Relaxed structures from a DFT study of GaCl3 adsorbed on Si(100)-(2×1), with one Cl on each dimer atom

They can include metastable forms and reference structures, such as a clean host or a free molecule. Learned potentials proposed many of the starting structures, and made any amorphous part.

A slab (Cl11GaH16Si56), relaxed in r2SCAN+rVV10 with the first 32 atoms held:
84
Lattice="10.8715 0 0 0 10.8715 0 0 0 32" pbc="T T F"
H 0.805 0.805 5.004
H 6.24 0.804 5
H 1.913 1.913 5.004
H 7.35 1.914 5
H 3.523 3.523 5.004
H 8.958 3.522 5
H 4.63 4.63 5.004
H 10.068 4.632 5
H 0.804 6.24 5
H 6.241 6.241 5.004
H 7.348 7.348 5.004
H 1.914 7.35 5
H 3.522 8.958 5
H 8.959 8.959 5.004
H 4.632 10.068 5
H 10.066 10.066 5.004
Si 0 0 5.927
Si 5.436 0 5.927
Si 2.718 2.718 5.927
Si 8.154 2.718 5.927
Si 0 5.436 5.927
Si 5.436 5.436 5.927
Si 2.718 8.154 5.927
Si 8.154 8.154 5.927
Si 4.077 1.359 7.286
Si 9.513 1.359 7.286
Si 1.359 4.077 7.286
Si 6.795 4.077 7.286
Si 4.077 6.795 7.286
Si 9.513 6.795 7.286
Si 1.359 9.513 7.286
Si 6.795 9.513 7.286
Si 8.132 0.022 8.644
Si 5.459 2.695 8.642
Si 10.85 2.74 8.644
Si 8.176 5.414 8.642
Si 2.696 5.458 8.643
Si 0.021 8.133 8.642
Si 5.414 8.176 8.643
Si 2.74 10.85 8.642
Si 1.358 1.356 9.921
Si 4.078 4.076 9.919
Si 6.798 6.797 9.921
Si 9.513 9.513 9.924
Si 6.795 1.36 10.078
Si 9.511 4.077 10.078
Si 1.359 6.796 10.076
Si 4.077 9.514 10.078
Si 2.721 2.714 11.239
Si 5.441 5.433 11.239
Si 8.155 8.154 11.246
Si 0 10.87 11.247
Si 5.436 0.001 11.476
Si 8.153 2.718 11.476
Si 10.869 5.44 11.473
Si 2.714 8.157 11.474
Si 9.578 1.293 12.726
Si 4.007 1.424 12.727
Si 1.419 4.004 12.712
Si 6.731 4.147 12.728
Si 4.151 6.735 12.712
Si 9.447 6.863 12.73
Si 6.861 9.448 12.726
Si 1.292 9.579 12.732
Si 2.213 0.504 13.948
Si 0.501 2.215 13.941
Si 4.941 3.213 13.945
Si 3.231 4.924 13.895
Si 7.652 5.941 13.947
Si 5.94 7.653 13.942
Si 10.367 8.659 13.949
Si 8.656 10.37 13.942
Cl 2.609 5.547 15.802
Cl 2.709 0.011 15.88
Cl 0.001 2.734 15.865
Cl 5.434 2.715 15.873
Cl 8.152 5.444 15.876
Cl 5.421 8.153 15.865
Cl 10.857 8.169 15.884
Cl 8.156 10.87 15.873
Cl 2.715 2.871 18.443
Ga 3.291 4.902 18.448
Cl 5.339 5.411 18.411
Cl 1.881 6.37 19.026

A slab (Cl11GaH16Si56), relaxed in r2SCAN+rVV10 with the first 32 atoms held:
84
Lattice="10.8715 0 0 0 10.8715 0 0 0 32" pbc="T T F"
H 0.805 0.805 5.004
H 6.24 0.804 5
H 1.913 1.913 5.004
H 7.35 1.914 5
H 3.523 3.523 5.004
H 8.958 3.522 5
H 4.63 4.63 5.004
H 10.068 4.632 5
H 0.804 6.24 5
H 6.241 6.241 5.004
H 7.348 7.348 5.004
H 1.914 7.35 5
H 3.522 8.958 5
H 8.959 8.959 5.004
H 4.632 10.068 5
H 10.066 10.066 5.004
Si 0 0 5.927
Si 5.436 0 5.927
Si 2.718 2.718 5.927
Si 8.154 2.718 5.927
Si 0 5.436 5.927
Si 5.436 5.436 5.927
Si 2.718 8.154 5.927
Si 8.154 8.154 5.927
Si 4.077 1.359 7.286
Si 9.513 1.359 7.286
Si 1.359 4.077 7.286
Si 6.795 4.077 7.286
Si 4.077 6.795 7.286
Si 9.513 6.795 7.286
Si 1.359 9.513 7.286
Si 6.795 9.513 7.286
Si 8.132 0.022 8.644
Si 5.459 2.695 8.642
Si 10.85 2.74 8.644
Si 8.176 5.414 8.642
Si 2.696 5.458 8.643
Si 0.021 8.133 8.643
Si 5.414 8.176 8.644
Si 2.74 10.849 8.642
Si 1.357 1.355 9.922
Si 4.078 4.076 9.92
Si 6.798 6.796 9.922
Si 9.513 9.512 9.924
Si 6.795 1.36 10.079
Si 9.512 4.077 10.079
Si 1.359 6.796 10.077
Si 4.077 9.514 10.079
Si 2.721 2.713 11.239
Si 5.44 5.433 11.24
Si 8.155 8.154 11.248
Si 0 10.87 11.247
Si 5.436 0.002 11.477
Si 8.153 2.719 11.477
Si 10.869 5.44 11.474
Si 2.714 8.157 11.474
Si 9.578 1.294 12.726
Si 4.008 1.424 12.728
Si 1.42 4.004 12.713
Si 6.731 4.147 12.729
Si 4.151 6.735 12.714
Si 9.447 6.863 12.733
Si 6.861 9.448 12.726
Si 1.292 9.579 12.732
Si 2.213 0.503 13.948
Si 0.502 2.215 13.943
Si 4.942 3.213 13.947
Si 3.23 4.924 13.898
Si 7.652 5.941 13.949
Si 5.94 7.653 13.943
Si 8.656 10.371 13.943
Si 10.368 8.659 13.95
Cl 2.602 5.545 15.803
Cl 2.711 0.007 15.879
Cl 0 2.732 15.866
Cl 5.436 2.716 15.875
Cl 8.149 5.445 15.879
Cl 5.422 8.153 15.867
Cl 10.856 8.171 15.887
Cl 8.155 10.87 15.874
Cl 2.726 2.851 18.421
Ga 3.274 4.89 18.441
Cl 5.316 5.425 18.416
Cl 1.841 6.335 19.021

A slab (Cl11GaH16Si56), relaxed in r2SCAN+rVV10 with the first 32 atoms held:
84
Lattice="10.8715 0 0 0 10.8715 0 0 0 32" pbc="T T F"
H 0.805 0.805 5.004
H 6.24 0.804 5
H 1.913 1.913 5.004
H 7.35 1.914 5
H 3.523 3.523 5.004
H 8.958 3.522 5
H 4.63 4.63 5.004
H 10.068 4.632 5
H 0.804 6.24 5
H 6.241 6.241 5.004
H 7.348 7.348 5.004
H 1.914 7.35 5
H 3.522 8.958 5
H 8.959 8.959 5.004
H 4.632 10.068 5
H 10.066 10.066 5.004
Si 0 0 5.927
Si 5.436 0 5.927
Si 2.718 2.718 5.927
Si 8.154 2.718 5.927
Si 0 5.436 5.927
Si 5.436 5.436 5.927
Si 2.718 8.154 5.927
Si 8.154 8.154 5.927
Si 4.077 1.359 7.286
Si 9.513 1.359 7.286
Si 1.359 4.077 7.286
Si 6.795 4.077 7.286
Si 4.077 6.795 7.286
Si 9.513 6.795 7.286
Si 1.359 9.513 7.286
Si 6.795 9.513 7.286
Si 8.132 0.022 8.644
Si 5.459 2.696 8.642
Si 10.849 2.74 8.643
Si 8.175 5.415 8.643
Si 2.696 5.458 8.643
Si 0.021 8.133 8.643
Si 5.414 8.176 8.644
Si 2.74 10.849 8.641
Si 1.355 1.354 9.92
Si 4.076 4.074 9.921
Si 6.794 6.794 9.925
Si 9.511 9.511 9.924
Si 6.794 1.359 10.079
Si 9.509 4.077 10.078
Si 1.358 6.795 10.076
Si 4.076 9.514 10.078
Si 2.719 2.709 11.237
Si 5.436 5.43 11.245
Si 8.153 8.152 11.248
Si 10.869 10.87 11.247
Si 5.435 0.001 11.477
Si 8.152 2.718 11.478
Si 10.867 5.439 11.472
Si 2.713 8.158 11.472
Si 9.578 1.294 12.729
Si 4.007 1.423 12.728
Si 1.418 4.002 12.708
Si 6.728 4.142 12.734
Si 4.148 6.74 12.716
Si 9.445 6.86 12.731
Si 6.859 9.447 12.726
Si 1.288 9.577 12.73
Si 2.214 0.498 13.946
Si 0.505 2.212 13.944
Si 4.931 3.217 13.948
Si 3.224 4.929 13.893
Si 7.65 5.939 13.948
Si 5.941 7.651 13.944
Si 10.363 8.657 13.948
Si 8.653 10.37 13.942
Cl 2.553 5.452 15.803
Cl 0.015 2.714 15.877
Cl 5.391 2.733 15.89
Cl 8.153 5.439 15.876
Cl 5.412 8.141 15.867
Cl 10.857 8.173 15.884
Cl 2.709 10.864 15.875
Cl 8.145 10.869 15.871
Cl 2.784 7.951 18.411
Cl 5.422 5.429 18.465
Ga 3.376 5.925 18.525
Cl 1.961 4.48 19.127

A slab (Cl11GaH16Si56), relaxed in r2SCAN+rVV10 with the first 32 atoms held:
84
Lattice="10.8715 0 0 0 10.8715 0 0 0 32" pbc="T T F"
H 0.805 0.805 5.004
H 6.24 0.804 5
H 1.913 1.913 5.004
H 7.35 1.914 5
H 3.523 3.523 5.004
H 8.958 3.522 5
H 4.63 4.63 5.004
H 10.068 4.632 5
H 0.804 6.24 5
H 6.241 6.241 5.004
H 7.348 7.348 5.004
H 1.914 7.35 5
H 3.522 8.958 5
H 8.959 8.959 5.004
H 4.632 10.068 5
H 10.066 10.066 5.004
Si 0 0 5.927
Si 5.436 0 5.927
Si 2.718 2.718 5.927
Si 8.154 2.718 5.927
Si 0 5.436 5.927
Si 5.436 5.436 5.927
Si 2.718 8.154 5.927
Si 8.154 8.154 5.927
Si 4.077 1.359 7.286
Si 9.513 1.359 7.286
Si 1.359 4.077 7.286
Si 6.795 4.077 7.286
Si 4.077 6.795 7.286
Si 9.513 6.795 7.286
Si 1.359 9.513 7.286
Si 6.795 9.513 7.286
Si 8.124 0.021 8.643
Si 5.457 2.686 8.641
Si 10.857 2.735 8.642
Si 8.17 5.422 8.641
Si 2.703 5.453 8.64
Si 0.018 8.138 8.64
Si 5.413 8.184 8.646
Si 2.747 10.849 8.646
Si 1.373 1.359 9.928
Si 4.08 4.064 9.921
Si 6.795 6.81 9.927
Si 9.501 9.513 9.923
Si 6.763 1.328 10.086
Si 9.505 4.07 10.057
Si 1.379 6.815 10.057
Si 4.092 9.53 10.095
Si -0.001 -0.001 11.232
Si 5.433 5.437 11.225
Si 2.744 2.697 11.268
Si 8.136 8.178 11.268
Si 8.13 2.695 11.432
Si 0.012 5.449 11.409
Si 2.739 8.169 11.477
Si 5.428 10.857 11.562
Si 9.54 1.28 12.685
Si 1.424 4.047 12.66
Si 6.725 4.119 12.677
Si 4.16 6.734 12.719
Si 9.48 6.855 12.664
Si 1.293 9.582 12.725
Si 4.014 1.438 12.843
Si 6.86 9.423 12.838
Si 2.081 0.592 13.909
Si 0.407 2.316 13.854
Si 3.184 4.968 13.916
Si 7.739 5.861 13.86
Si 10.389 8.62 13.922
Si 4.928 3.307 13.967
Si 6.01 7.514 13.963
Si 8.713 10.354 13.973
Cl 5.155 10.63 15.432
Cl 10.77 2.896 15.757
Cl 8.326 5.353 15.761
Cl 2.622 5.456 15.829
Cl 0.032 8.073 15.834
Cl 8.484 0.006 15.948
Cl 5.458 3.093 15.934
Cl 1.936 0.253 16.034
Cl 5.63 7.488 15.98
Ga 3.977 10.53 17.253
Cl 3.321 8.687 18.067
Cl 4.27 1.238 18.63

A slab (Cl11GaH16Si56), relaxed in r2SCAN+rVV10 with the first 32 atoms held:
84
Lattice="10.8715 0 0 0 10.8715 0 0 0 32" pbc="T T F"
H 0.805 0.805 5.004
H 6.24 0.804 5
H 1.913 1.913 5.004
H 7.35 1.914 5
H 3.523 3.523 5.004
H 8.958 3.522 5
H 4.63 4.63 5.004
H 10.068 4.632 5
H 0.804 6.24 5
H 6.241 6.241 5.004
H 7.348 7.348 5.004
H 1.914 7.35 5
H 3.522 8.958 5
H 8.959 8.959 5.004
H 4.632 10.068 5
H 10.066 10.066 5.004
Si 0 0 5.927
Si 5.436 0 5.927
Si 2.718 2.718 5.927
Si 8.154 2.718 5.927
Si 0 5.436 5.927
Si 5.436 5.436 5.927
Si 2.718 8.154 5.927
Si 8.154 8.154 5.927
Si 4.077 1.359 7.286
Si 9.513 1.359 7.286
Si 1.359 4.077 7.286
Si 6.795 4.077 7.286
Si 4.077 6.795 7.286
Si 9.513 6.795 7.286
Si 1.359 9.513 7.286
Si 6.795 9.513 7.286
Si 8.132 0.022 8.643
Si 5.459 2.695 8.642
Si 10.85 2.74 8.643
Si 8.176 5.414 8.642
Si 2.696 5.458 8.642
Si 0.021 8.133 8.643
Si 5.414 8.176 8.643
Si 2.74 10.849 8.642
Si 1.358 1.356 9.921
Si 4.078 4.076 9.919
Si 6.798 6.797 9.921
Si 9.513 9.513 9.924
Si 6.795 1.359 10.078
Si 9.512 4.077 10.078
Si 1.359 6.796 10.076
Si 4.077 9.514 10.078
Si 0 -0.001 11.247
Si 2.721 2.714 11.239
Si 5.441 5.434 11.239
Si 8.155 8.154 11.247
Si 5.436 0.001 11.476
Si 8.154 2.718 11.476
Si 10.87 5.44 11.474
Si 2.715 8.156 11.474
Si 9.578 1.293 12.726
Si 4.008 1.423 12.726
Si 1.42 4.004 12.714
Si 6.731 4.147 12.726
Si 4.152 6.735 12.714
Si 9.447 6.863 12.73
Si 6.861 9.448 12.726
Si 1.292 9.579 12.731
Si 2.214 0.503 13.947
Si 0.502 2.214 13.943
Si 4.943 3.212 13.943
Si 3.232 4.923 13.898
Si 7.653 5.941 13.946
Si 5.941 7.652 13.943
Si 10.367 8.659 13.948
Si 8.656 10.37 13.943
Cl 2.615 5.544 15.806
Cl 2.713 0.005 15.876
Cl 0.004 2.732 15.867
Cl 5.442 2.712 15.869
Cl 8.154 5.441 15.874
Cl 5.424 8.152 15.867
Cl 10.857 8.169 15.884
Cl 8.157 10.869 15.874
Cl 2.742 2.845 18.421
Ga 3.301 4.88 18.446
Cl 5.344 5.408 18.41
Cl 1.877 6.331 19.033
